Relaxed structures from a DFT study of Se on Hf's site in free-standing monolayer 1T-HfSe2

They can include metastable forms and reference structures, such as a clean host or a free molecule. Learned potentials proposed many of the starting structures, and made any amorphous part.

A slab (Hf35Se73, charge -2), relaxed in r2SCAN+rVV10:
108
Lattice="22.5286 0 0 -11.2643 19.5103 0 0 0 19" pbc="T T F"
Se 11.263 17.166 7.508
Se 9.383 1.095 7.641
Se 13.155 1.095 7.647
Se 2.03 1.274 7.599
Se 11.262 10.805 7.634
Se 9.362 14.046 7.606
Se 13.163 14.04 7.597
Se -5.624 14.078 7.635
Se 5.627 14.084 7.647
Se -3.754 17.344 7.631
Se 0.005 17.345 7.632
Se 3.764 17.347 7.643
Se -7.478 17.375 7.62
Se 7.485 17.387 7.641
Se 5.587 1.108 7.682
Se 16.955 1.109 7.701
Se 20.528 1.291 7.653
Se 7.47 4.328 7.697
Se 11.264 4.33 7.669
Se 15.057 4.328 7.703
Se 5.605 7.573 7.71
Se 9.372 7.567 7.671
Se 13.151 7.567 7.67
Se 16.916 7.576 7.708
Se -3.742 10.824 7.683
Se 0.002 10.822 7.704
Se 3.742 10.825 7.689
Se 7.492 10.82 7.667
Se 15.033 10.818 7.66
Se -1.875 14.079 7.652
Se 1.881 14.081 7.657
Se 3.655 4.306 7.827
Se 18.861 4.312 7.836
Se -1.854 7.572 7.756
Se 1.85 7.571 7.756
Se -0.011 4.313 7.902
Se 0.038 0.657 8.808
Hf 11.264 13.031 9.141
Hf 9.46 16.334 9.117
Hf 13.077 16.327 9.102
Hf 7.483 0.009 9.179
Hf 11.268 0.003 9.193
Hf 15.056 0.011 9.19
Hf 9.366 3.249 9.218
Hf 13.161 3.25 9.222
Hf 7.489 6.493 9.239
Hf 11.263 6.501 9.218
Hf 15.035 6.497 9.241
Hf -5.633 9.754 9.241
Hf 5.631 9.751 9.246
Hf 9.38 9.761 9.203
Hf 13.145 9.762 9.201
Hf -3.765 13.005 9.219
Hf 0.002 13.011 9.221
Hf 3.769 13.007 9.226
Hf 7.537 13.037 9.208
Hf 14.993 13.036 9.198
Hf -5.661 16.244 9.187
Hf 5.672 16.249 9.203
Hf -1.884 16.267 9.187
Hf 1.892 16.268 9.194
Hf 5.562 3.24 9.275
Hf 16.96 3.244 9.288
Hf -3.737 6.471 9.296
Hf 3.73 6.462 9.297
Hf -1.884 9.75 9.277
Hf 1.884 9.75 9.281
Hf -7.544 19.442 9.322
Hf 0.002 6.504 9.38
Hf 7.562 19.45 9.352
Hf 1.697 3.126 9.573
Hf -1.722 3.167 9.607
Se 9.407 11.927 10.746
Se 13.125 11.928 10.742
Se -7.528 15.18 10.723
Se -3.753 15.186 10.749
Se 7.533 15.18 10.737
Se 11.272 15.169 10.709
Se -9.412 18.424 10.67
Se -1.876 18.43 10.736
Se 1.877 18.431 10.743
Se 9.436 18.428 10.684
Se 7.517 2.143 10.779
Se 15.005 2.147 10.79
Se 11.262 2.158 10.76
Se 5.649 5.413 10.836
Se 9.39 5.41 10.782
Se 13.134 5.413 10.784
Se 16.874 5.424 10.842
Se -3.773 8.707 10.825
Se 3.769 8.697 10.826
Se 7.522 8.672 10.789
Se 11.264 8.671 10.764
Se 15.004 8.678 10.787
Se -5.641 11.938 10.767
Se 5.641 11.934 10.775
Se -1.88 11.958 10.791
Se 1.88 11.956 10.794
Se 0 15.196 10.751
Se 3.756 15.186 10.758
Se -5.586 18.392 10.771
Se 5.591 18.395 10.789
Se 3.778 2.103 10.892
Se 18.736 2.115 10.918
Se -1.915 5.524 10.934
Se 1.904 5.494 10.921
Se -0.001 8.733 10.868
Se -0.012 2.725 11.492

A slab (Hf35Se73, charge -2, net moment 2 μB), relaxed in r2SCAN+rVV10:
108
Lattice="22.5286 0 0 -11.2643 19.5103 0 0 0 19" pbc="T T F"
Se 11.263 17.127 7.697
Se 9.377 1.103 7.827
Se 13.153 1.103 7.829
Se 11.265 4.338 7.845
Se 9.377 7.573 7.838
Se 13.151 7.572 7.838
Se -3.747 10.837 7.834
Se 0 10.839 7.848
Se 3.747 10.838 7.836
Se 7.499 10.822 7.818
Se 11.264 10.808 7.802
Se 15.029 10.821 7.817
Se 9.369 14.042 7.775
Se 13.158 14.042 7.773
Se -5.629 14.093 7.8
Se -1.879 14.098 7.807
Se 1.879 14.098 7.808
Se 5.629 14.094 7.804
Se -7.497 17.383 7.819
Se -3.761 17.361 7.809
Se 0.001 17.359 7.803
Se 3.762 17.361 7.813
Se 7.495 17.383 7.823
Se 5.583 1.114 7.877
Se 16.945 1.114 7.881
Se 1.89 1.22 7.934
Se 20.637 1.219 7.936
Se 7.477 4.337 7.875
Se 15.051 4.337 7.878
Se -1.86 7.587 7.913
Se 1.859 7.588 7.913
Se 5.615 7.581 7.868
Se 16.913 7.58 7.87
Se 3.684 4.333 7.979
Se 18.843 4.332 7.981
Se -0.001 4.343 8.062
Se 0 0.16 9.115
Hf 11.264 12.999 9.328
Hf 9.415 16.26 9.324
Hf 13.114 16.261 9.321
Hf 7.487 0.011 9.373
Hf 11.264 0.009 9.371
Hf 15.042 0.011 9.377
Hf 9.377 3.262 9.4
Hf 13.151 3.263 9.403
Hf 7.504 6.512 9.42
Hf 11.264 6.513 9.4
Hf 15.024 6.512 9.422
Hf -5.638 9.767 9.402
Hf -1.888 9.779 9.428
Hf 1.887 9.779 9.428
Hf 5.637 9.767 9.402
Hf 9.384 9.756 9.376
Hf 13.144 9.756 9.376
Hf -3.762 13.01 9.372
Hf 0 13.016 9.37
Hf 3.762 13.011 9.374
Hf 7.525 13.013 9.365
Hf 15.003 13.013 9.362
Hf -5.65 16.247 9.36
Hf 5.651 16.248 9.365
Hf -1.882 16.266 9.355
Hf 1.883 16.266 9.358
Hf 5.6 3.256 9.464
Hf 16.928 3.256 9.468
Hf -3.759 6.521 9.47
Hf 3.759 6.521 9.468
Hf 0 6.568 9.528
Hf -7.539 19.469 9.495
Hf 7.539 19.47 9.499
Hf -1.823 3.315 9.716
Hf 1.824 3.315 9.715
Se 11.263 2.162 10.944
Se 11.264 8.674 10.947
Se -5.633 11.937 10.935
Se 5.632 11.936 10.937
Se 9.396 11.921 10.921
Se 13.133 11.922 10.921
Se 11.265 15.142 10.9
Se -7.51 15.161 10.911
Se -3.751 15.184 10.918
Se -0.001 15.195 10.918
Se 3.75 15.184 10.922
Se 7.51 15.16 10.914
Se -9.416 18.384 10.871
Se -1.875 18.429 10.918
Se 1.874 18.429 10.921
Se 9.417 18.384 10.873
Se 7.524 2.153 10.969
Se 15.003 2.153 10.972
Se 5.651 5.434 11.012
Se 9.392 5.417 10.966
Se 13.135 5.417 10.967
Se 16.877 5.435 11.015
Se -3.769 8.72 10.993
Se 3.769 8.72 10.993
Se 7.518 8.682 10.961
Se 15.01 8.683 10.962
Se 0 8.752 11.027
Se -1.878 11.965 10.952
Se 1.877 11.964 10.952
Se -5.597 18.395 10.96
Se 5.598 18.396 10.965
Se 3.794 2.138 11.073
Se 18.735 2.138 11.076
Se -1.908 5.551 11.118
Se 1.909 5.551 11.118
Se 0 2.41 11.303

A slab (Hf35Se73, charge -2), relaxed in HSE06:
108
Lattice="22.623 0 0 -11.3115 19.5921 0 0 0 19" pbc="T T F"
Se 2.064 1.252 7.527
Se 11.302 17.212 7.506
Se 9.439 1.102 7.629
Se 11.294 10.844 7.632
Se 15.087 10.856 7.648
Se -5.641 14.122 7.608
Se -1.869 14.133 7.642
Se 9.39 14.107 7.621
Se 13.213 14.075 7.575
Se -7.498 17.427 7.575
Se -3.752 17.41 7.602
Se 0.026 17.418 7.627
Se 5.632 1.113 7.655
Se 13.231 1.1 7.659
Se 7.484 4.342 7.699
Se 11.305 4.346 7.671
Se 15.117 4.347 7.727
Se 5.603 7.595 7.734
Se 9.395 7.594 7.676
Se 13.195 7.594 7.673
Se 16.969 7.613 7.718
Se -3.756 10.865 7.68
Se 0.007 10.864 7.72
Se 3.753 10.869 7.713
Se 7.508 10.862 7.683
Se 1.901 14.143 7.669
Se 5.652 14.156 7.674
Se 3.8 17.428 7.668
Se 7.529 17.494 7.695
Se 17.067 1.122 7.763
Se 20.731 1.354 7.849
Se 3.634 4.314 7.847
Se -1.864 7.605 7.79
Se 1.842 7.595 7.795
Se 18.917 4.353 7.893
Se -0.077 4.334 7.964
Se 0.21 0.633 8.869
Hf 11.304 13.083 9.14
Hf -5.67 16.293 9.149
Hf 9.514 16.41 9.149
Hf 13.139 16.373 9.064
Hf 7.526 0.002 9.152
Hf 11.326 0.003 9.189
Hf 15.14 0.016 9.219
Hf 9.401 3.259 9.215
Hf 13.212 3.264 9.232
Hf 7.505 6.514 9.246
Hf 11.296 6.526 9.222
Hf 9.409 9.799 9.21
Hf 13.188 9.803 9.197
Hf 16.954 9.806 9.24
Hf -3.774 13.057 9.205
Hf 0.009 13.069 9.226
Hf 3.791 13.066 9.248
Hf 7.568 13.094 9.227
Hf 15.054 13.084 9.18
Hf -1.879 16.334 9.168
Hf 1.914 16.341 9.206
Hf 5.712 16.332 9.243
Hf 5.573 3.239 9.27
Hf 17.014 3.268 9.342
Hf 3.726 6.47 9.34
Hf 15.079 6.53 9.26
Hf 18.843 6.536 9.325
Hf -1.895 9.798 9.29
Hf 1.892 9.794 9.31
Hf 5.648 9.785 9.267
Hf -7.546 19.495 9.273
Hf 0.01 6.54 9.435
Hf 7.645 19.548 9.432
Hf 1.67 3.071 9.528
Hf -1.819 3.314 9.756
Se 13.183 11.978 10.735
Se -7.545 15.239 10.694
Se 11.348 15.221 10.71
Se -3.765 15.253 10.727
Se -9.386 18.46 10.658
Se -5.595 18.455 10.737
Se -1.881 18.504 10.722
Se 7.537 2.137 10.767
Se 11.296 2.164 10.762
Se 15.041 2.16 10.821
Se 5.668 5.41 10.849
Se 9.418 5.424 10.785
Se 13.17 5.438 10.795
Se 7.55 8.698 10.802
Se 11.304 8.706 10.766
Se 15.054 8.728 10.791
Se -3.809 8.783 10.842
Se -5.666 12 10.757
Se -1.892 12.022 10.795
Se 1.885 12.013 10.814
Se 5.663 11.978 10.795
Se 9.451 11.97 10.756
Se 7.573 15.233 10.764
Se -0.001 15.266 10.752
Se 3.772 15.253 10.781
Se 1.885 18.512 10.754
Se 5.619 18.478 10.833
Se 9.491 18.471 10.753
Se 3.766 2.075 10.864
Se 1.895 5.471 10.944
Se 16.917 5.476 10.876
Se 3.78 8.725 10.854
Se -0.008 8.791 10.9
Se 18.758 2.144 11.009
Se -1.965 5.66 11.024
Se -0.076 2.738 11.494

A slab (Hf35Se73, charge -2), relaxed in HSE06:
108
Lattice="22.623 0 0 -11.3115 19.5921 0 0 0 19" pbc="T T F"
Se 2.204 1.263 7.828
Se 20.418 1.271 7.822
Se 11.317 17.058 7.825
Se 0.002 -0.001 7.928
Se 5.672 1.082 8.049
Se 9.432 1.084 8.047
Se 13.188 1.084 8.043
Se 16.948 1.084 8.04
Se 11.31 4.35 8.034
Se 0.001 4.366 8.033
Se 3.776 4.366 8.043
Se 7.542 4.352 8.039
Se 15.079 4.354 8.035
Se 18.846 4.37 8.039
Se -1.883 7.629 8.044
Se 1.883 7.628 8.043
Se 5.656 7.625 8.038
Se 9.424 7.619 8.03
Se 13.198 7.62 8.03
Se 16.966 7.627 8.038
Se 3.765 10.887 8.048
Se 7.535 10.88 8.035
Se 11.312 10.884 8.031
Se 15.089 10.882 8.038
Se 5.645 14.148 8.042
Se 9.417 14.142 8.037
Se 13.21 14.143 8.043
Se -7.526 17.408 8.044
Se 3.761 17.409 8.046
Se 7.529 17.408 8.033
Se -3.766 10.889 8.052
Se -0.001 10.887 8.06
Se -5.645 14.149 8.051
Se 1.882 14.15 8.061
Se -1.884 14.15 8.065
Se -3.763 17.409 8.055
Se -0.002 17.411 8.057
Hf 7.509 0.009 9.603
Hf 11.312 0.003 9.613
Hf 15.114 0.01 9.595
Hf -1.81 3.215 9.649
Hf 5.615 3.241 9.585
Hf 17.006 3.243 9.578
Hf 9.414 3.26 9.59
Hf 13.208 3.26 9.587
Hf 0 6.513 9.601
Hf 3.762 6.497 9.592
Hf 7.531 6.522 9.585
Hf 11.312 6.531 9.579
Hf 15.092 6.523 9.584
Hf 18.861 6.497 9.591
Hf -1.891 9.786 9.615
Hf 1.891 9.786 9.613
Hf 5.658 9.794 9.602
Hf 9.428 9.809 9.58
Hf 13.195 9.81 9.582
Hf 16.965 9.794 9.605
Hf -3.781 13.061 9.62
Hf 0 13.061 9.617
Hf 3.782 13.061 9.612
Hf 7.566 13.085 9.587
Hf 11.311 13.109 9.576
Hf 15.058 13.085 9.594
Hf -5.668 16.334 9.612
Hf -1.89 16.336 9.623
Hf 1.89 16.337 9.618
Hf 5.669 16.335 9.601
Hf 1.808 3.215 9.654
Hf -9.429 16.417 9.661
Hf 9.429 16.419 9.652
Hf -7.62 19.549 9.663
Hf 7.62 19.552 9.651
Se -0.002 2.155 11.081
Se 9.428 5.446 11.144
Se 13.195 5.445 11.142
Se 16.961 5.44 11.149
Se 7.549 8.705 11.146
Se 11.311 8.707 11.139
Se 15.073 8.703 11.148
Se 9.431 11.97 11.145
Se 13.19 11.969 11.148
Se -9.443 18.512 11.093
Se 9.443 18.514 11.082
Se 3.776 2.182 11.178
Se 7.542 2.185 11.157
Se 11.312 2.187 11.155
Se 15.082 2.184 11.151
Se 18.845 2.181 11.171
Se 5.661 5.442 11.151
Se -1.891 5.46 11.155
Se 1.89 5.461 11.156
Se -3.778 8.706 11.156
Se 0.001 8.706 11.164
Se 3.778 8.706 11.155
Se -5.661 11.966 11.159
Se -1.885 11.97 11.172
Se 1.888 11.971 11.169
Se 5.662 11.968 11.153
Se -7.528 15.221 11.163
Se -3.769 15.236 11.174
Se 0.002 15.237 11.175
Se 3.772 15.237 11.166
Se 7.528 15.224 11.154
Se 11.309 15.229 11.172
Se -5.636 18.498 11.167
Se -1.881 18.51 11.166
Se 1.884 18.51 11.161
Se 5.637 18.498 11.156

A slab (Hf35Se73), relaxed in HSE06:
108
Lattice="22.623 0 0 -11.3115 19.5921 0 0 0 19" pbc="T T F"
Se 9.416 1.086 7.904
Se 13.207 1.086 7.905
Se 7.524 4.346 7.913
Se 15.099 4.346 7.915
Se 11.312 4.352 7.896
Se -1.88 7.612 7.914
Se 1.879 7.612 7.914
Se 5.648 7.615 7.899
Se 9.423 7.625 7.896
Se 13.2 7.625 7.896
Se 16.975 7.615 7.9
Se -3.771 10.889 7.894
Se 0 10.885 7.891
Se 3.771 10.889 7.894
Se 7.544 10.9 7.903
Se 11.312 10.909 7.917
Se 15.079 10.9 7.902
Se -5.662 14.163 7.92
Se -1.888 14.156 7.895
Se 1.889 14.156 7.895
Se 5.662 14.164 7.921
Se -3.782 17.418 7.921
Se 0 17.417 7.899
Se 3.782 17.418 7.923
Se 1.842 1.064 8.044
Se 5.611 1.075 7.954
Se 17.012 1.076 7.956
Se 20.78 1.064 8.044
Se -0.001 4.349 7.988
Se 3.735 4.322 7.951
Se 18.887 4.322 7.953
Se 9.438 14.202 7.959
Se 13.185 14.202 7.959
Se -7.547 17.42 7.994
Se 7.546 17.42 7.995
Se 11.312 17.468 8.05
Se 0 0.001 9.401
Hf 11.311 6.533 9.445
Hf 0 13.064 9.444
Hf 7.542 0.007 9.473
Hf 11.311 0.004 9.459
Hf 15.081 0.007 9.475
Hf 5.643 3.26 9.496
Hf 9.423 3.27 9.456
Hf 13.2 3.27 9.458
Hf 16.98 3.261 9.498
Hf 3.774 6.532 9.466
Hf 7.541 6.529 9.454
Hf 15.082 6.529 9.456
Hf 18.848 6.532 9.467
Hf 0 6.551 9.491
Hf -5.657 9.798 9.454
Hf -1.888 9.802 9.453
Hf 1.888 9.803 9.453
Hf 5.657 9.798 9.454
Hf 9.43 9.801 9.457
Hf 13.193 9.801 9.457
Hf -3.768 13.061 9.457
Hf 3.769 13.061 9.458
Hf 7.544 13.062 9.474
Hf 11.311 13.08 9.503
Hf 15.079 13.061 9.473
Hf -5.64 16.321 9.498
Hf -1.881 16.329 9.459
Hf 1.881 16.329 9.46
Hf 5.641 16.321 9.5
Hf -1.866 3.302 9.605
Hf 1.865 3.302 9.603
Hf -9.385 16.329 9.613
Hf 9.386 16.329 9.612
Hf -7.521 19.561 9.606
Hf 7.521 19.562 9.607
Se 7.555 2.179 11.031
Se 11.311 2.181 11.012
Se 15.068 2.179 11.033
Se 9.429 5.447 11.01
Se 13.193 5.448 11.011
Se 5.66 5.459 11.028
Se 16.962 5.459 11.029
Se -3.773 8.719 11.014
Se 0 8.738 11.025
Se 3.773 8.719 11.013
Se 7.54 8.71 11.009
Se 11.311 8.706 11.011
Se 15.083 8.71 11.01
Se -5.648 11.967 11.016
Se -1.88 11.977 11.01
Se 1.88 11.977 11.01
Se 5.648 11.966 11.017
Se 9.417 11.963 11.034
Se 13.206 11.963 11.033
Se -3.745 15.226 11.031
Se 0 15.234 11.013
Se 3.746 15.226 11.032
Se -1.876 18.504 11.019
Se 1.875 18.504 11.02
Se 0 2.186 11.077
Se 3.797 2.197 11.102
Se 18.826 2.198 11.104
Se -1.892 5.504 11.083
Se 1.893 5.503 11.082
Se -7.493 15.204 11.09
Se 7.494 15.205 11.091
Se 11.312 15.209 11.109
Se -9.423 18.507 11.079
Se -5.602 18.485 11.088
Se 5.603 18.485 11.089
Se 9.426 18.508 11.078

A slab (Hf35Se73, charge -1, net moment 1 μB), relaxed in HSE06:
108
Lattice="22.623 0 0 -11.3115 19.5921 0 0 0 19" pbc="T T F"
Se 11.313 17.176 7.696
Se 9.415 1.099 7.793
Se 13.215 1.099 7.795
Se 7.503 4.347 7.845
Se 11.315 4.349 7.809
Se 15.126 4.347 7.849
Se 5.637 7.61 7.847
Se 9.418 7.602 7.811
Se 13.211 7.602 7.813
Se -3.76 10.88 7.821
Se 0.002 10.881 7.837
Se 3.764 10.881 7.82
Se 7.533 10.867 7.803
Se 11.314 10.857 7.788
Se 15.095 10.866 7.803
Se 9.413 14.106 7.775
Se 13.214 14.106 7.774
Se -5.652 14.151 7.79
Se -1.885 14.153 7.791
Se 1.89 14.153 7.792
Se 5.657 14.152 7.792
Se -3.78 17.426 7.789
Se 0.003 17.425 7.776
Se 3.785 17.427 7.792
Se -7.531 17.455 7.819
Se 7.535 17.456 7.822
Se 5.591 1.108 7.863
Se 17.037 1.109 7.867
Se 1.879 1.228 7.937
Se 20.748 1.229 7.939
Se -1.862 7.616 7.903
Se 1.865 7.617 7.901
Se 16.991 7.609 7.85
Se 3.687 4.342 7.97
Se 18.939 4.341 7.974
Se 0.001 4.362 8.064
Se 0.001 0.17 9.051
Hf 7.516 0.011 9.345
Hf 11.314 0.007 9.339
Hf 15.112 0.011 9.349
Hf 11.314 13.064 9.325
Hf -1.889 16.343 9.336
Hf 1.894 16.344 9.337
Hf 9.457 16.345 9.343
Hf 13.171 16.345 9.341
Hf 5.618 3.257 9.441
Hf 9.416 3.265 9.362
Hf 13.212 3.265 9.364
Hf 17.009 3.257 9.446
Hf -3.776 6.542 9.449
Hf 3.78 6.542 9.445
Hf 7.538 6.526 9.387
Hf 11.314 6.529 9.362
Hf 15.09 6.526 9.39
Hf -5.662 9.81 9.384
Hf -1.894 9.823 9.413
Hf 1.899 9.823 9.412
Hf 5.667 9.811 9.382
Hf 9.427 9.797 9.352
Hf 13.201 9.797 9.353
Hf -3.777 13.073 9.358
Hf 0.002 13.082 9.354
Hf 3.782 13.073 9.359
Hf 7.563 13.079 9.352
Hf 15.065 13.079 9.351
Hf -5.67 16.32 9.352
Hf 5.675 16.32 9.355
Hf 0.002 6.594 9.519
Hf -7.576 19.536 9.51
Hf 7.581 19.536 9.513
Hf -1.821 3.337 9.734
Hf 1.826 3.337 9.732
Se 7.562 2.162 10.939
Se 11.313 2.172 10.908
Se 15.065 2.162 10.943
Se 9.436 5.436 10.928
Se 13.191 5.437 10.93
Se 7.554 8.715 10.931
Se 11.313 8.704 10.913
Se 15.074 8.716 10.933
Se -5.652 11.986 10.917
Se -1.883 12.02 10.933
Se 1.887 12.019 10.933
Se 5.657 11.985 10.917
Se 9.435 11.966 10.905
Se 13.192 11.966 10.905
Se -7.529 15.216 10.906
Se 7.534 15.215 10.908
Se 11.314 15.201 10.909
Se -3.76 15.251 10.904
Se 0.002 15.264 10.897
Se 3.764 15.25 10.906
Se -9.435 18.451 10.885
Se -1.879 18.511 10.892
Se 1.883 18.511 10.894
Se 9.44 18.45 10.888
Se 5.681 5.458 10.985
Se 16.947 5.459 10.989
Se -3.785 8.759 10.969
Se 0.003 8.8 11.011
Se 3.79 8.759 10.967
Se -5.605 18.472 10.951
Se 5.61 18.472 10.954
Se 18.812 2.15 11.072
Se 3.817 2.15 11.068
Se -1.918 5.595 11.113
Se 1.925 5.594 11.111
Se 0.003 2.435 11.304

A slab (Hf35Se73, charge -1, net moment 1 μB), relaxed in HSE06:
108
Lattice="22.623 0 0 -11.3115 19.5921 0 0 0 19" pbc="T T F"
Se 5.651 1.089 7.935
Se 9.425 1.086 7.935
Se 13.199 1.087 7.931
Se 16.974 1.088 7.935
Se 3.767 4.349 7.935
Se 18.856 4.35 7.932
Se 7.541 4.354 7.936
Se 11.312 4.354 7.923
Se 15.083 4.354 7.934
Se -1.882 7.62 7.942
Se 1.884 7.62 7.939
Se 5.653 7.62 7.933
Se 9.426 7.62 7.925
Se 13.199 7.621 7.929
Se 16.971 7.62 7.925
Se -3.766 10.888 7.936
Se 0 10.886 7.927
Se 3.77 10.887 7.936
Se 7.541 10.888 7.926
Se 11.312 10.887 7.934
Se 15.084 10.889 7.923
Se -1.885 14.15 7.93
Se -5.653 14.151 7.942
Se 1.887 14.151 7.936
Se 5.655 14.15 7.938
Se 9.43 14.158 7.935
Se 13.194 14.156 7.931
Se -3.769 17.415 7.937
Se 0.002 17.415 7.937
Se 3.77 17.416 7.936
Se 1.853 1.07 8.007
Se 20.767 1.074 8.004
Se 0.002 4.368 7.954
Se -7.528 17.409 7.953
Se 7.531 17.409 7.953
Se 11.313 17.453 8.006
Hf 7.547 -0.001 9.497
Hf 11.312 0 9.491
Hf 15.078 0.003 9.494
Hf -1.892 3.29 9.521
Hf 1.888 3.291 9.523
Hf 5.655 3.267 9.501
Hf 9.429 3.271 9.49
Hf 13.195 3.272 9.489
Hf 16.966 3.27 9.496
Hf -3.774 6.538 9.495
Hf -0.002 6.541 9.502
Hf 3.772 6.538 9.496
Hf 7.545 6.533 9.49
Hf 11.314 6.534 9.486
Hf 15.082 6.534 9.488
Hf -5.656 9.795 9.49
Hf -1.887 9.799 9.495
Hf 1.882 9.801 9.494
Hf 5.656 9.796 9.49
Hf 9.43 9.792 9.488
Hf 13.198 9.795 9.488
Hf -7.536 13.051 9.494
Hf -3.769 13.057 9.494
Hf -0.002 13.059 9.493
Hf 3.766 13.058 9.493
Hf 7.54 13.053 9.491
Hf 11.312 13.057 9.498
Hf -9.405 16.3 9.52
Hf -5.649 16.321 9.5
Hf -1.883 16.32 9.494
Hf 1.88 16.322 9.494
Hf 5.648 16.323 9.497
Hf 9.404 16.307 9.523
Se -11.308 19.585 9.477
Hf -7.516 19.585 9.517
Hf 7.519 19.589 9.517
Se -0.001 2.153 11.018
Se 11.31 2.178 11.046
Se 9.426 5.443 11.045
Se 16.963 5.445 11.048
Se 7.542 8.705 11.045
Se 15.079 8.705 11.044
Se 5.656 11.969 11.05
Se 13.197 11.967 11.048
Se -9.452 18.515 11.014
Se 1.882 18.505 11.049
Se 9.45 18.516 11.014
Se 3.787 2.184 11.065
Se 7.546 2.177 11.054
Se 15.077 2.177 11.053
Se 18.834 2.185 11.064
Se 5.659 5.447 11.052
Se 13.196 5.444 11.05
Se -1.887 5.458 11.076
Se 1.886 5.456 11.074
Se -3.774 8.709 11.06
Se 0 8.715 11.055
Se 3.772 8.709 11.056
Se 11.312 8.705 11.054
Se -5.657 11.969 11.058
Se -1.886 11.972 11.053
Se 1.884 11.973 11.057
Se 9.424 11.968 11.052
Se -7.527 15.229 11.077
Se -3.763 15.233 11.054
Se -0.001 15.236 11.06
Se 3.762 15.233 11.053
Se 7.526 15.229 11.075
Se 11.311 15.217 11.064
Se -5.645 18.497 11.071
Se -1.884 18.504 11.054
Se 5.643 18.496 11.071

A slab (Hf35Se73, charge -2), relaxed in HSE06:
108
Lattice="22.623 0 0 -11.3115 19.5921 0 0 0 19" pbc="T T F"
Se 20.557 1.245 7.53
Se 11.322 17.196 7.504
Se 13.184 1.093 7.63
Se 7.537 10.849 7.648
Se 11.329 10.837 7.633
Se 1.869 14.126 7.642
Se 5.641 14.115 7.61
Se 9.409 14.066 7.577
Se 13.233 14.098 7.623
Se -0.026 17.41 7.628
Se 3.752 17.402 7.604
Se 7.498 17.419 7.578
Se 9.392 1.092 7.659
Se 16.99 1.103 7.655
Se 7.507 4.339 7.724
Se 11.318 4.338 7.671
Se 15.137 4.335 7.697
Se 5.654 7.605 7.714
Se 9.429 7.587 7.672
Se 13.228 7.587 7.676
Se 17.019 7.588 7.732
Se -3.754 10.862 7.711
Se -0.007 10.857 7.717
Se 3.756 10.858 7.678
Se 15.114 10.854 7.683
Se -5.653 14.148 7.675
Se -1.901 14.136 7.669
Se -3.8 17.42 7.669
Se -7.529 17.485 7.695
Se 5.557 1.113 7.761
Se 1.894 1.346 7.846
Se 18.987 4.306 7.844
Se -1.842 7.586 7.791
Se 1.863 7.596 7.786
Se 3.706 4.344 7.888
Se 0.075 4.325 7.962
Se -0.209 0.624 8.866
Hf 11.319 13.076 9.143
Hf 9.483 16.365 9.065
Hf 7.484 0.008 9.219
Hf 9.412 3.256 9.231
Hf 13.222 3.251 9.215
Hf 11.327 6.518 9.221
Hf 15.117 6.507 9.245
Hf 5.669 9.797 9.238
Hf 9.435 9.795 9.197
Hf 13.214 9.791 9.21
Hf 3.774 13.049 9.205
Hf -3.791 13.058 9.248
Hf -0.009 13.061 9.225
Hf 7.569 13.076 9.183
Hf 15.055 13.086 9.228
Hf -5.711 16.323 9.243
Hf -1.914 16.333 9.207
Hf 1.878 16.326 9.17
Hf 5.669 16.285 9.153
Hf 13.11 16.402 9.152
Hf -0.014 19.587 9.19
Hf 3.785 19.586 9.154
Hf 17.049 3.231 9.266
Hf 5.609 3.26 9.337
Hf -3.727 6.461 9.336
Hf 3.78 6.527 9.32
Hf 7.544 6.522 9.257
Hf -1.892 9.786 9.306
Hf 1.895 9.789 9.285
Hf 16.975 9.777 9.267
Hf 7.545 19.487 9.277
Hf -0.01 6.533 9.432
Hf -7.642 19.54 9.431
Hf -1.67 3.063 9.531
Hf 1.819 3.306 9.752
Se 9.44 11.969 10.736
Se 3.764 15.244 10.729
Se 7.545 15.231 10.697
Se 11.275 15.214 10.712
Se 5.593 18.447 10.74
Se 1.88 18.495 10.724
Se 9.385 18.453 10.659
Se 15.086 2.13 10.766
Se 7.581 2.153 10.819
Se 11.327 2.156 10.762
Se 9.452 5.431 10.794
Se 13.205 5.417 10.784
Se 16.956 5.402 10.846
Se 7.568 8.72 10.789
Se 11.319 8.698 10.766
Se 15.074 8.69 10.802
Se 3.808 8.774 10.838
Se -5.662 11.969 10.796
Se -1.884 12.004 10.812
Se 1.891 12.012 10.793
Se 5.665 11.991 10.757
Se 13.173 11.962 10.757
Se -7.573 15.226 10.765
Se -3.772 15.244 10.782
Se 0 15.256 10.753
Se -9.491 18.468 10.751
Se -5.619 18.47 10.834
Se -1.886 18.504 10.755
Se 18.855 2.069 10.864
Se -1.896 5.462 10.94
Se 5.705 5.469 10.872
Se -3.778 8.717 10.852
Se 0.008 8.783 10.897
Se 3.865 2.139 11.006
Se 1.967 5.653 11.02
Se 0.079 2.737 11.496
